Relaxed structures from a DFT study of interstitial Ti at the 30° Shockley partial in Si (Fd-3m)

They can include metastable forms and reference structures, such as a clean host or a free molecule. Learned potentials proposed many of the starting structures, and made any amorphous part.

The defect in the dipole's cell (Si576Ti, net moment 2 μB), relaxed in r2SCAN:
577
Lattice="20.5541 -18.8822 0.9265 19.5229 18.8822 -0.7957 0 0 15.3992" pbc="T T T"
Si 11.991 9.023 -0.32
Si 27.568 9.825 -0.264
Si 16.501 5.887 -0.15
Si 25.383 6.671 -0.177
Si 25.363 9.02 -0.184
Si 14.224 9.812 -0.2
Si 14.269 12.178 -0.173
Si 16.552 3.53 -0.085
Si 23.227 3.53 -0.075
Si 23.173 5.883 -0.126
Si 18.726 6.667 -0.122
Si 18.709 9.024 -0.135
Si 20.933 9.806 -0.132
Si 20.944 12.163 -0.1
Si 23.162 12.949 -0.128
Si 16.504 12.963 -0.096
Si 23.196 15.305 -0.063
Si 21.019 2.74 -0.048
Si 16.572 15.317 -0.042
Si 18.811 16.108 -0.014
Si 12.38 -0.411 0.142
Si 18.915 -0.398 0.081
Si 14.553 0.388 0.069
Si 21.119 0.387 0.058
Si 25.758 -2.744 0.24
Si 12.423 -2.779 0.267
Si 28.021 -6.683 0.405
Si 10.289 -6.035 0.437
Si 10.285 -3.726 0.438
Si 30.278 -3.387 0.363
Si 30.209 -5.835 0.489
Si 8.049 -6.726 0.557
Ti 32.54 -5.078 0.702
Si 5.879 -2.773 0.673
Si 32.58 -2.615 0.785
Si 5.952 -0.392 0.851
Si 3.788 0.409 0.943
Si 39.554 -0.406 1.07
Si 37.364 0.4 1.124
Si 4.064 2.763 1.164
Si 6.332 3.527 1.245
Si 32.829 -0.32 1.305
Si 6.376 5.891 1.321
Si 33.116 3.609 1.436
Si 33.134 5.948 1.481
Si 8.626 6.638 1.523
Si 28.7 6.718 1.608
Si 28.688 9.056 1.632
Si 10.884 9.8 1.589
Si 9.187 -0.624 1.719
Si 10.951 2.693 1.682
Si 30.905 2.882 1.651
Si 13.137 5.877 1.683
Si 26.505 5.896 1.736
Si 15.36 9.029 1.735
Si 24.35 2.745 1.849
Si 13.175 3.515 1.764
Si 26.548 3.543 1.783
Si 19.843 5.88 1.811
Si 15.368 6.667 1.758
Si 22.06 6.664 1.8
Si 22.04 9.017 1.789
Si 17.592 9.809 1.786
Si 24.255 9.8 1.751
Si 24.257 12.148 1.778
Si 17.618 12.168 1.821
Si 19.845 12.954 1.836
Si 28.826 -0.378 1.933
Si 24.478 0.391 1.933
Si 17.68 2.743 1.863
Si 19.897 3.526 1.867
Si 19.894 15.31 1.905
Si 22.117 16.107 1.887
Si 15.597 -0.4 2.042
Si 22.272 -0.4 1.974
Si 11.247 0.367 2.039
Si 17.802 0.391 2.003
Si 17.967 -16.113 2.098
Si 20.192 -15.318 2.08
Si 20.178 -3.535 2.111
Si 15.726 -2.754 2.128
Si 22.395 -2.752 2.113
Si 20.241 -12.961 2.152
Si 15.822 -12.156 2.205
Si 22.471 -12.178 2.169
Si 15.822 -9.807 2.23
Si 22.487 -9.818 2.197
Si 18.038 -9.025 2.193
Si 24.72 -9.04 2.245
Si 18.015 -6.673 2.18
Si 24.699 -6.678 2.222
Si 13.571 -5.905 2.244
Si 20.232 -5.889 2.169
Si 13.528 -3.552 2.193
Si 26.905 -3.521 2.208
Si 11.388 -9.064 2.35
Si 26.927 -5.881 2.317
Si 9.171 -2.884 2.33
Si 29.131 -2.703 2.275
Si 30.875 0.625 2.273
Si 29.202 -9.865 2.409
Si 11.376 -6.726 2.373
Si 31.448 -6.728 2.519
Si 6.944 -5.956 2.502
Si 6.963 -3.617 2.549
Si 33.782 -3.548 2.738
Si 7.256 0.364 2.699
Si 33.724 -5.951 2.763
Si 36.033 -2.787 2.818
Si 2.718 -0.406 2.862
Si 0.528 0.4 2.915
Si 36.294 -0.426 3.04
Si 34.141 0.398 3.155
Si 7.478 2.705 3.153
Si 34.204 2.776 3.315
Si 32.028 6.718 3.425
Si 9.749 3.429 3.54
Si 29.791 3.72 3.545
Si 9.755 5.818 3.482
Si 29.787 6.029 3.545
Si 11.995 9.011 3.544
Si 11.993 6.635 3.587
Si 27.583 9.811 3.586
Si 14.318 2.734 3.73
Si 27.652 2.771 3.711
Si 16.495 5.883 3.7
Si 23.183 5.882 3.722
Si 18.721 6.665 3.728
Si 25.393 6.674 3.67
Si 18.708 9.022 3.713
Si 25.369 9.024 3.665
Si 14.235 9.791 3.656
Si 20.932 9.807 3.717
Si 14.291 12.158 3.731
Si 20.951 12.165 3.748
Si 23.172 12.951 3.72
Si 27.694 0.403 3.833
Si 21.027 2.742 3.8
Si 16.544 3.525 3.767
Si 23.235 3.528 3.772
Si 16.522 12.957 3.754
Si 16.562 15.315 3.824
Si 23.219 15.309 3.783
Si 18.799 16.106 3.846
Si 18.956 -0.396 3.918
Si 25.522 -0.397 3.907
Si 21.16 0.389 3.896
Si 21.277 -16.115 3.998
Si 16.888 -15.308 4.047
Si 23.519 -15.321 4.023
Si 19.056 -2.75 4.025
Si 12.227 -0.429 4.048
Si 14.44 0.385 3.95
Si 16.919 -12.953 4.113
Si 23.576 -12.962 4.097
Si 19.139 -12.17 4.086
Si 19.146 -9.814 4.115
Si 21.369 -9.032 4.119
Si 21.347 -6.676 4.103
Si 16.902 -5.891 4.105
Si 23.571 -5.896 4.132
Si 16.849 -3.539 4.052
Si 23.524 -3.54 4.06
Si 12.416 -2.775 4.124
Si 25.744 -2.744 4.096
Si 25.818 -12.188 4.162
Si 12.509 -9.833 4.245
Si 25.844 -9.821 4.183
Si 14.713 -9.028 4.165
Si 14.693 -6.679 4.157
Si 28.085 -9.042 4.301
Si 28.087 -6.662 4.257
Si 10.246 -5.914 4.294
Si 10.226 -3.553 4.301
Si 30.346 -3.454 4.259
Si 8.047 -6.725 4.409
Si 30.323 -5.841 4.36
Si 5.921 -2.792 4.516
Si 32.63 -2.737 4.632
Si 6.133 -0.43 4.639
Si 3.926 0.392 4.747
Si 30.932 0.615 4.723
Si 32.981 -0.405 5.03
Si 39.496 -0.408 4.96
Si 37.302 0.394 5.024
Si 4.084 2.756 5.004
Si 6.347 3.519 5.078
Si 6.386 5.887 5.162
Si 33.132 3.618 5.259
Si 33.14 5.955 5.327
Si 30.932 2.868 5.375
Si 8.632 6.644 5.365
Si 10.874 9.84 5.432
Si 10.924 2.677 5.548
Si 13.13 5.86 5.541
Si 28.696 6.724 5.508
Si 28.688 9.06 5.507
Si 13.161 3.495 5.621
Si 26.541 3.549 5.635
Si 26.499 5.901 5.593
Si 15.364 6.652 5.614
Si 22.062 6.663 5.645
Si 15.363 9.013 5.592
Si 22.039 9.016 5.637
Si 17.594 9.802 5.637
Si 24.254 9.797 5.601
Si 24.254 12.145 5.632
Si 28.982 -0.358 5.686
Si 17.685 2.744 5.708
Si 24.344 2.746 5.707
Si 19.9 3.527 5.713
Si 19.846 5.881 5.658
Si 17.626 12.161 5.673
Si 19.852 12.952 5.684
Si 19.903 15.309 5.75
Si 22.129 16.108 5.729
Si 15.632 -0.402 5.847
Si 17.828 0.392 5.823
Si 24.442 0.392 5.828
Si 20.184 -15.318 5.937
Si 22.246 -0.401 5.852
Si 17.956 -16.117 5.956
Si 20.236 -12.96 6.005
Si 22.466 -12.173 6.021
Si 22.486 -9.814 6.047
Si 18.039 -9.024 6.044
Si 18.012 -6.672 6.034
Si 20.228 -5.89 6.022
Si 13.534 -3.556 6.042
Si 20.174 -3.536 5.963
Si 15.731 -2.755 5.97
Si 22.389 -2.754 5.966
Si 11.091 0.347 5.99
Si 15.827 -12.152 6.051
Si 15.823 -9.804 6.081
Si 24.72 -9.034 6.095
Si 24.71 -6.67 6.071
Si 13.576 -5.908 6.086
Si 26.942 -5.879 6.148
Si 26.917 -3.511 6.053
Si 29.156 -2.692 6.111
Si 11.388 -9.067 6.175
Si 11.379 -6.73 6.174
Si 29.201 -9.855 6.253
Si 31.439 -6.659 6.323
Si 9.146 -2.874 6.308
Si 6.939 -5.959 6.357
Si 6.946 -3.622 6.428
Si 33.681 -5.891 6.529
Si 33.73 -3.524 6.585
Si 35.995 -2.764 6.675
Si 2.78 -0.405 6.659
Si 0.587 0.399 6.724
Si 7.093 0.394 6.653
Si 36.153 -0.4 6.934
Si 9.143 -0.622 6.963
Si 33.944 0.421 7.043
Si 7.449 2.724 7.023
Si 34.159 2.783 7.167
Si 9.746 5.829 7.333
Si 32.029 6.719 7.274
Si 9.734 3.441 7.394
Si 29.849 3.548 7.379
Si 29.83 5.908 7.387
Si 11.985 6.648 7.431
Si 11.991 9.029 7.384
Si 27.568 9.826 7.436
Si 25.382 6.673 7.522
Si 25.363 9.021 7.516
Si 14.231 9.808 7.497
Si 14.26 12.176 7.517
Si 27.845 0.422 7.625
Si 14.333 2.732 7.578
Si 27.659 2.767 7.552
Si 16.553 3.527 7.616
Si 23.226 3.531 7.624
Si 16.504 5.882 7.551
Si 23.172 5.884 7.573
Si 18.728 6.665 7.578
Si 18.711 9.022 7.565
Si 20.934 9.805 7.568
Si 20.949 12.162 7.6
Si 23.166 12.949 7.572
Si 16.503 12.955 7.589
Si 23.199 15.305 7.638
Si 25.633 -0.394 7.725
Si 21.018 2.741 7.651
Si 16.56 15.315 7.658
Si 18.804 16.107 7.685
Si 21.291 -16.115 7.841
Si 12.381 -0.413 7.842
Si 18.913 -0.398 7.78
Si 14.553 0.386 7.77
Si 21.117 0.387 7.758
Si 16.862 -15.317 7.9
Si 23.531 -15.323 7.863
Si 23.582 -12.964 7.94
Si 19.131 -12.173 7.938
Si 16.839 -3.538 7.904
Si 23.529 -3.535 7.906
Si 19.046 -2.751 7.876
Si 25.754 -2.744 7.94
Si 16.909 -12.959 7.964
Si 25.824 -12.193 8.006
Si 19.145 -9.816 7.965
Si 25.844 -9.824 8.03
Si 14.707 -9.032 8.016
Si 21.369 -9.032 7.969
Si 14.682 -6.682 8.009
Si 21.351 -6.675 7.951
Si 16.892 -5.891 7.957
Si 23.575 -5.892 7.978
Si 12.424 -2.779 7.967
Si 12.494 -9.817 8.096
Si 28.082 -9.04 8.148
Si 28.083 -6.659 8.101
Si 10.29 -6.035 8.137
Si 10.286 -3.727 8.138
Si 30.324 -3.442 8.124
Si 30.316 -5.833 8.207
Si 8.05 -6.725 8.258
Si 5.882 -2.773 8.374
Si 32.594 -2.712 8.51
Si 5.954 -0.392 8.551
Si 3.789 0.41 8.643
Si 39.552 -0.407 8.769
Si 37.361 0.398 8.82
Si 4.066 2.765 8.864
Si 6.334 3.53 8.944
Si 32.817 -0.374 8.979
Si 6.378 5.895 9.02
Si 33.114 3.61 9.133
Si 33.133 5.949 9.18
Si 8.627 6.648 9.219
Si 30.906 2.877 9.35
Si 28.7 6.719 9.309
Si 28.689 9.057 9.332
Si 10.873 9.843 9.281
Si 9.187 -0.624 9.419
Si 10.951 2.693 9.381
Si 13.136 5.88 9.383
Si 26.504 5.899 9.434
Si 15.361 9.025 9.433
Si 24.349 2.747 9.547
Si 13.175 3.516 9.463
Si 26.546 3.547 9.481
Si 19.844 5.88 9.512
Si 15.369 6.663 9.458
Si 22.061 6.664 9.501
Si 22.04 9.016 9.49
Si 17.592 9.809 9.486
Si 24.255 9.799 9.452
Si 24.257 12.148 9.48
Si 17.616 12.169 9.513
Si 19.844 12.954 9.531
Si 28.825 -0.371 9.633
Si 24.475 0.393 9.632
Si 17.681 2.741 9.564
Si 19.898 3.525 9.567
Si 19.89 15.312 9.602
Si 22.116 16.107 9.585
Si 15.598 -0.402 9.743
Si 22.271 -0.4 9.672
Si 11.248 0.367 9.738
Si 17.803 0.389 9.704
Si 17.965 -16.115 9.796
Si 20.191 -15.319 9.779
Si 20.174 -3.535 9.808
Si 15.726 -2.755 9.829
Si 22.39 -2.753 9.809
Si 20.24 -12.962 9.851
Si 15.822 -12.156 9.904
Si 22.47 -12.178 9.868
Si 15.822 -9.808 9.93
Si 22.486 -9.819 9.896
Si 18.037 -9.026 9.892
Si 24.718 -9.039 9.943
Si 18.013 -6.673 9.879
Si 24.703 -6.677 9.918
Si 13.571 -5.906 9.944
Si 20.229 -5.89 9.868
Si 13.528 -3.553 9.894
Si 26.893 -3.525 9.906
Si 26.932 -5.888 9.996
Si 9.172 -2.884 10.03
Si 29.115 -2.7 9.974
Si 30.887 0.617 9.958
Si 29.199 -9.851 10.102
Si 11.388 -9.064 10.05
Si 11.376 -6.726 10.073
Si 31.439 -6.656 10.17
Si 6.945 -5.956 10.203
Si 6.964 -3.618 10.249
Si 33.687 -5.897 10.346
Si 33.741 -3.533 10.418
Si 7.258 0.366 10.399
Si 36.011 -2.77 10.515
Si 2.718 -0.406 10.561
Si 0.527 0.4 10.613
Si 36.287 -0.416 10.738
Si 34.122 0.388 10.827
Si 7.479 2.707 10.852
Si 34.2 2.768 11.007
Si 32.028 6.717 11.125
Si 9.749 3.433 11.238
Si 29.791 3.718 11.242
Si 9.753 5.825 11.178
Si 29.788 6.026 11.244
Si 11.986 9.033 11.236
Si 11.988 6.649 11.281
Si 27.583 9.811 11.286
Si 14.292 12.161 11.313
Si 14.319 2.735 11.429
Si 27.65 2.775 11.406
Si 16.495 5.884 11.401
Si 23.183 5.882 11.422
Si 18.721 6.665 11.429
Si 25.393 6.674 11.37
Si 18.707 9.023 11.414
Si 25.37 9.024 11.365
Si 14.23 9.793 11.351
Si 20.931 9.808 11.418
Si 20.945 12.165 11.448
Si 16.52 12.962 11.446
Si 23.168 12.951 11.42
Si 27.689 0.411 11.527
Si 21.027 2.741 11.5
Si 16.544 3.525 11.467
Si 23.235 3.529 11.472
Si 16.552 15.322 11.515
Si 23.217 15.309 11.482
Si 18.793 16.108 11.541
Si 18.957 -0.397 11.618
Si 25.519 -0.395 11.604
Si 14.44 0.385 11.649
Si 21.16 0.389 11.596
Si 21.277 -16.114 11.697
Si 16.884 -15.312 11.744
Si 23.519 -15.321 11.722
Si 19.057 -2.75 11.725
Si 12.227 -0.429 11.748
Si 16.918 -12.956 11.811
Si 23.576 -12.961 11.796
Si 19.137 -12.171 11.785
Si 19.144 -9.815 11.814
Si 21.368 -9.033 11.817
Si 21.345 -6.677 11.801
Si 16.902 -5.892 11.806
Si 23.569 -5.896 11.825
Si 16.849 -3.54 11.753
Si 23.514 -3.541 11.755
Si 12.417 -2.775 11.824
Si 25.729 -2.742 11.789
Si 25.819 -12.186 11.861
Si 12.509 -9.834 11.946
Si 25.843 -9.818 11.881
Si 14.714 -9.029 11.865
Si 14.693 -6.68 11.857
Si 28.084 -6.656 11.943
Si 30.328 -3.44 11.949
Si 28.083 -9.036 11.998
Si 10.246 -5.914 11.995
Si 30.314 -5.821 12.049
Si 10.227 -3.554 12.002
Si 8.048 -6.725 12.11
Si 5.92 -2.792 12.215
Si 32.607 -2.722 12.322
Si 6.133 -0.43 12.338
Si 3.925 0.392 12.446
Si 30.929 0.613 12.412
Si 32.978 -0.401 12.72
Si 39.494 -0.405 12.658
Si 37.302 0.4 12.72
Si 4.084 2.756 12.703
Si 6.348 3.52 12.778
Si 6.387 5.889 12.86
Si 33.133 3.613 12.954
Si 33.141 5.951 13.026
Si 30.933 2.864 13.071
Si 8.633 6.647 13.064
Si 10.875 9.85 13.139
Si 10.923 2.679 13.246
Si 13.128 5.866 13.235
Si 28.697 6.723 13.206
Si 28.688 9.059 13.206
Si 13.16 3.499 13.317
Si 26.541 3.548 13.335
Si 26.5 5.9 13.293
Si 15.361 6.66 13.311
Si 22.062 6.663 13.346
Si 15.357 9.024 13.292
Si 22.038 9.016 13.337
Si 17.59 9.805 13.338
Si 24.254 9.797 13.3
Si 24.251 12.145 13.332
Si 28.976 -0.353 13.374
Si 17.685 2.744 13.408
Si 24.344 2.746 13.406
Si 19.901 3.527 13.413
Si 19.846 5.881 13.358
Si 17.61 12.164 13.375
Si 19.841 12.952 13.384
Si 19.899 15.31 13.446
Si 22.126 16.108 13.425
Si 15.633 -0.401 13.547
Si 17.828 0.392 13.523
Si 24.442 0.393 13.527
Si 20.183 -15.317 13.636
Si 22.247 -0.402 13.552
Si 17.955 -16.113 13.654
Si 20.236 -12.96 13.704
Si 22.466 -12.173 13.721
Si 22.485 -9.814 13.747
Si 18.039 -9.025 13.744
Si 18.013 -6.673 13.734
Si 20.229 -5.891 13.721
Si 13.535 -3.556 13.742
Si 20.175 -3.537 13.663
Si 26.9 -3.51 13.741
Si 15.732 -2.755 13.67
Si 22.39 -2.754 13.666
Si 11.09 0.348 13.688
Si 15.827 -12.154 13.751
Si 15.823 -9.806 13.781
Si 24.719 -9.035 13.793
Si 24.704 -6.672 13.766
Si 13.576 -5.908 13.786
Si 26.934 -5.876 13.832
Si 29.125 -2.687 13.782
Si 29.204 -9.851 13.948
Si 11.388 -9.067 13.875
Si 11.38 -6.731 13.874
Si 31.434 -6.652 13.996
Si 9.145 -2.873 14.007
Si 6.937 -5.959 14.056
Si 33.748 -5.92 14.134
Si 6.945 -3.622 14.127
Si 33.748 -3.478 14.246
Si 36.008 -2.755 14.38
Si 2.779 -0.405 14.358
Si 0.586 0.4 14.423
Si 7.092 0.394 14.352
Si 36.16 -0.392 14.635
Si 9.142 -0.621 14.662
Si 33.949 0.418 14.733
Si 7.449 2.724 14.722
Si 34.159 2.783 14.867
Si 9.746 5.829 15.032
Si 32.03 6.717 14.973
Si 9.733 3.441 15.094
Si 29.85 3.546 15.076
Si 29.831 5.907 15.086
Si 11.986 6.645 15.13
Si 27.848 0.419 15.322
Si 14.332 2.735 15.275
Si 27.66 2.765 15.252
Si 25.634 -0.394 15.424
Si 21.29 -16.114 15.54
Si 16.863 -15.318 15.6
Si 23.53 -15.324 15.563
Si 23.581 -12.965 15.64
Si 19.132 -12.174 15.637
Si 16.841 -3.537 15.604
Si 23.532 -3.533 15.607
Si 19.048 -2.751 15.577
Si 16.909 -12.96 15.664
Si 25.823 -12.197 15.706
Si 19.145 -9.816 15.665
Si 25.84 -9.828 15.729
Si 14.708 -9.032 15.716
Si 21.37 -9.032 15.669
Si 14.682 -6.683 15.709
Si 21.352 -6.674 15.651
Si 16.893 -5.891 15.657
Si 23.578 -5.891 15.677
Si 12.494 -9.819 15.796
Si 28.085 -9.062 15.852
